Relaxed structures from a DFT study of cyclo[CH2CH2CH2CHCHCH] adsorbed on Ni(111)

They can include metastable forms and reference structures, such as a clean host or a free molecule. Learned potentials proposed many of the starting structures, and made any amorphous part.

A slab (C6H9Ni64, net moment 38.5 μB), relaxed in rev-vdW-DF2 with the first 32 atoms held:
79
Lattice="9.8909 0 0 -4.9455 8.5658 0 0 0 25" pbc="T T F"
Ni 0 0 6
Ni 2.473 0 6
Ni 4.946 0 6
Ni 7.418 0 6
Ni -1.236 2.141 6
Ni 1.236 2.141 6
Ni 3.709 2.141 6
Ni 6.182 2.141 6
Ni -2.473 4.283 6
Ni 0 4.283 6
Ni 2.473 4.283 6
Ni 4.946 4.283 6
Ni -3.709 6.424 6
Ni -1.236 6.424 6
Ni 1.236 6.424 6
Ni 3.709 6.424 6
Ni 0 1.428 8.019
Ni 2.473 1.428 8.019
Ni 4.946 1.428 8.019
Ni 7.418 1.428 8.019
Ni -1.236 3.569 8.019
Ni 1.236 3.569 8.019
Ni 3.709 3.569 8.019
Ni 6.182 3.569 8.019
Ni -2.473 5.71 8.019
Ni 0 5.71 8.019
Ni 2.473 5.71 8.019
Ni 4.946 5.71 8.019
Ni -3.709 7.852 8.019
Ni -1.236 7.852 8.019
Ni 1.236 7.852 8.019
Ni 3.709 7.852 8.019
Ni 1.24 0.71 10.029
Ni 3.71 0.709 10.019
Ni 6.19 0.707 10.021
Ni 8.661 0.712 10.026
Ni 2.475 2.849 10.018
Ni 4.952 2.853 10.026
Ni 7.429 2.857 10.022
Ni 1.232 4.992 10.04
Ni 3.713 4.997 10.021
Ni 6.194 4.997 10.022
Ni -0.001 7.127 10.04
Ni 2.462 7.125 10.046
Ni 4.951 7.137 10.025
Ni 0.005 2.876 10.056
Ni -1.216 5.003 10.072
Ni -2.448 7.123 10.056
Ni 2.471 0.006 12.022
Ni 4.953 0.03 11.992
Ni 7.429 0.005 12.026
Ni 1.248 2.127 12.023
Ni 3.716 2.138 12.022
Ni 6.184 2.132 12.018
Ni 8.66 2.125 12.015
Ni 2.511 4.262 11.992
Ni 4.944 4.278 12.018
Ni 7.391 4.263 12.006
Ni 3.725 6.421 12.026
Ni 6.174 6.428 12.015
Ni -4.942 8.562 12.03
Ni 1.258 6.428 12.058
Ni 0.012 4.251 12.193
Ni -1.254 6.439 12.19
C 0.149 5.771 13.902
H 1.126 6.334 13.923
H 7.203 4.138 13.976
C 0.219 4.353 14.174
C -1.043 6.547 14.169
H 1.231 3.976 14.376
H -0.858 7.61 14.373
H -3.094 6.4 14.849
H -0.938 2.655 14.855
C -2.206 4.418 14.95
C -0.848 3.735 15.057
C -2.114 5.936 15.053
H 6.994 4.022 15.711
H -0.487 3.821 16.103
H -1.858 6.207 16.098

A slab (C6H9Ni64, net moment 38.6 μB), relaxed in rev-vdW-DF2 with the first 32 atoms held:
79
Lattice="9.8909 0 0 -4.9455 8.5658 0 0 0 25" pbc="T T F"
Ni 0 0 6
Ni 2.473 0 6
Ni 4.946 0 6
Ni 7.418 0 6
Ni -1.236 2.141 6
Ni 1.236 2.141 6
Ni 3.709 2.141 6
Ni 6.182 2.141 6
Ni -2.473 4.283 6
Ni 0 4.283 6
Ni 2.473 4.283 6
Ni 4.946 4.283 6
Ni -3.709 6.424 6
Ni -1.236 6.424 6
Ni 1.236 6.424 6
Ni 3.709 6.424 6
Ni 0 1.428 8.019
Ni 2.473 1.428 8.019
Ni 4.946 1.428 8.019
Ni 7.418 1.428 8.019
Ni -1.236 3.569 8.019
Ni 1.236 3.569 8.019
Ni 3.709 3.569 8.019
Ni 6.182 3.569 8.019
Ni -2.473 5.71 8.019
Ni 0 5.71 8.019
Ni 2.473 5.71 8.019
Ni 4.946 5.71 8.019
Ni -3.709 7.852 8.019
Ni -1.236 7.852 8.019
Ni 1.236 7.852 8.019
Ni 3.709 7.852 8.019
Ni 1.252 0.71 10.041
Ni 6.183 0.713 10.023
Ni 8.663 0.714 10.024
Ni 0.022 2.843 10.046
Ni 2.482 2.847 10.037
Ni 7.423 2.853 10.028
Ni -1.232 4.992 10.024
Ni 1.24 4.992 10.021
Ni 3.72 4.993 10.018
Ni 6.188 4.992 10.03
Ni 0.001 7.138 10.017
Ni 2.479 7.137 10.027
Ni 4.956 7.135 10.021
Ni -2.465 7.156 10.048
Ni 3.702 0.724 10.07
Ni 4.932 2.84 10.057
Ni -1.235 2.139 12.027
Ni 6.203 2.139 12.02
Ni -2.463 4.279 12.029
Ni 0.002 4.288 12.024
Ni 2.475 4.322 11.99
Ni 4.964 4.297 12.022
Ni -3.704 6.416 12.023
Ni -1.227 6.406 12.009
Ni 1.249 6.421 12.018
Ni 3.719 6.427 12.022
Ni 0.039 8.544 12.002
Ni 2.486 8.563 12.025
Ni 4.931 8.55 12.002
Ni 1.23 2.145 12.058
Ni 3.732 2.177 12.183
Ni -2.457 8.532 12.168
C 2.469 1.59 13.906
H 1.45 2.062 13.954
C 2.529 0.162 14.145
H -0.369 7.938 14.146
C 3.586 2.465 14.162
H 3.309 3.511 14.342
H 5.624 1.692 14.393
H -3.364 8.285 14.478
C -1.178 8.208 14.865
C 4.744 1.952 15.014
H -1.422 7.271 15.39
H 5.077 2.763 15.682
C 4.334 0.708 15.811
H 5.203 0.307 16.356
H 3.569 0.98 16.561

A slab (C6H9Ni64, net moment 38.6 μB), relaxed in rev-vdW-DF2 with the first 32 atoms held:
79
Lattice="9.8909 0 0 -4.9455 8.5658 0 0 0 25" pbc="T T F"
Ni 0 0 6
Ni 2.473 0 6
Ni 4.946 0 6
Ni 7.418 0 6
Ni -1.236 2.141 6
Ni 1.236 2.141 6
Ni 3.709 2.141 6
Ni 6.182 2.141 6
Ni -2.473 4.283 6
Ni 0 4.283 6
Ni 2.473 4.283 6
Ni 4.946 4.283 6
Ni -3.709 6.424 6
Ni -1.236 6.424 6
Ni 1.236 6.424 6
Ni 3.709 6.424 6
Ni 0 1.428 8.019
Ni 2.473 1.428 8.019
Ni 4.946 1.428 8.019
Ni 7.418 1.428 8.019
Ni -1.236 3.569 8.019
Ni 1.236 3.569 8.019
Ni 3.709 3.569 8.019
Ni 6.182 3.569 8.019
Ni -2.473 5.71 8.019
Ni 0 5.71 8.019
Ni 2.473 5.71 8.019
Ni 4.946 5.71 8.019
Ni -3.709 7.852 8.019
Ni -1.236 7.852 8.019
Ni 1.236 7.852 8.019
Ni 3.709 7.852 8.019
Ni 1.243 0.71 10.027
Ni 3.719 0.713 10.02
Ni 8.657 0.707 10.019
Ni 0.004 2.855 10.022
Ni 2.482 2.856 10.018
Ni 7.416 2.85 10.038
Ni -1.247 4.984 10.046
Ni 1.241 4.996 10.025
Ni 6.182 4.987 10.039
Ni -2.466 7.131 10.023
Ni 0.006 7.136 10.027
Ni 2.476 7.135 10.03
Ni 4.947 7.132 10.02
Ni 6.186 0.734 10.057
Ni 4.967 2.861 10.071
Ni 3.732 4.983 10.053
Ni -1.196 2.121 11.994
Ni 1.239 2.135 12.021
Ni 3.682 2.122 11.994
Ni 0.015 4.279 12.026
Ni 2.465 4.283 12.013
Ni -1.227 6.428 12.027
Ni 1.239 6.42 12.031
Ni 3.708 6.43 12.024
Ni -3.702 6.452 11.997
Ni 2.485 8.549 12.024
Ni -4.937 8.561 12.023
Ni -2.469 8.56 12.024
Ni 0 8.553 12.018
Ni -2.454 4.286 12.058
Ni 6.201 2.108 12.185
Ni 4.926 4.298 12.175
C 6.312 3.569 13.911
H 7.272 4.152 13.95
C 6.415 2.153 14.172
C 5.099 4.317 14.159
H 3.247 3.151 14.273
H 4.58 0.971 14.36
H 7.434 1.808 14.389
H 5.268 5.368 14.426
C 3.991 3.624 14.947
C 5.319 1.49 15.002
H 3.434 4.377 15.525
H 5.773 0.707 15.631
C 4.571 2.527 15.849
H 3.762 2.038 16.414
H 5.262 2.977 16.583

A slab (C6H9Ni64, net moment 38.5 μB), relaxed in rev-vdW-DF2 with the first 32 atoms held:
79
Lattice="9.8909 0 0 -4.9455 8.5658 0 0 0 25" pbc="T T F"
Ni 0 0 6
Ni 2.473 0 6
Ni 4.946 0 6
Ni 7.418 0 6
Ni -1.236 2.141 6
Ni 1.236 2.141 6
Ni 3.709 2.141 6
Ni 6.182 2.141 6
Ni -2.473 4.283 6
Ni 0 4.283 6
Ni 2.473 4.283 6
Ni 4.946 4.283 6
Ni -3.709 6.424 6
Ni -1.236 6.424 6
Ni 1.236 6.424 6
Ni 3.709 6.424 6
Ni 0 1.428 8.019
Ni 2.473 1.428 8.019
Ni 4.946 1.428 8.019
Ni 7.418 1.428 8.019
Ni -1.236 3.569 8.019
Ni 1.236 3.569 8.019
Ni 3.709 3.569 8.019
Ni 6.182 3.569 8.019
Ni -2.473 5.71 8.019
Ni 0 5.71 8.019
Ni 2.473 5.71 8.019
Ni 4.946 5.71 8.019
Ni -3.709 7.852 8.019
Ni -1.236 7.852 8.019
Ni 1.236 7.852 8.019
Ni 3.709 7.852 8.019
Ni 1.243 0.711 10.017
Ni 3.729 0.702 10.045
Ni 8.653 0.707 10.021
Ni 7.422 2.85 10.026
Ni 0.006 2.855 10.018
Ni 2.478 2.852 10.028
Ni 4.949 2.851 10.025
Ni -1.229 5.007 10.035
Ni 1.242 5.011 10.043
Ni 3.713 4.992 10.024
Ni 6.189 4.994 10.029
Ni -2.456 7.131 10.034
Ni 4.949 7.135 10.026
Ni 6.172 0.701 10.052
Ni 0.017 7.142 10.061
Ni 2.463 7.126 10.051
Ni 2.444 0.014 11.996
Ni 7.452 0.011 12.01
Ni -1.228 2.143 12.017
Ni 1.239 2.137 12.024
Ni 3.713 2.147 12.02
Ni 6.186 2.151 12.015
Ni 0.005 4.245 11.997
Ni 2.486 4.273 12.02
Ni 4.953 4.279 12.029
Ni 7.417 4.273 12.025
Ni 3.727 6.411 12.015
Ni 6.178 6.418 12.024
Ni -4.935 8.563 12.017
Ni -1.246 6.413 12.058
Ni 4.944 0.014 12.193
Ni 1.259 6.404 12.193
H -1.103 6.505 13.936
C -0.126 7.066 13.914
H 7.666 0.13 13.981
C 1.069 6.291 14.174
C -0.191 8.485 14.179
H 3.745 0.304 14.376
H 0.886 5.227 14.377
H 5.917 1.618 14.848
H 3.12 6.435 14.852
C 2.236 8.418 14.954
C 5.824 0.539 15.057
C 2.142 6.9 15.057
H 7.871 0.248 15.717
H 5.462 0.46 16.103
H 1.886 6.628 16.103
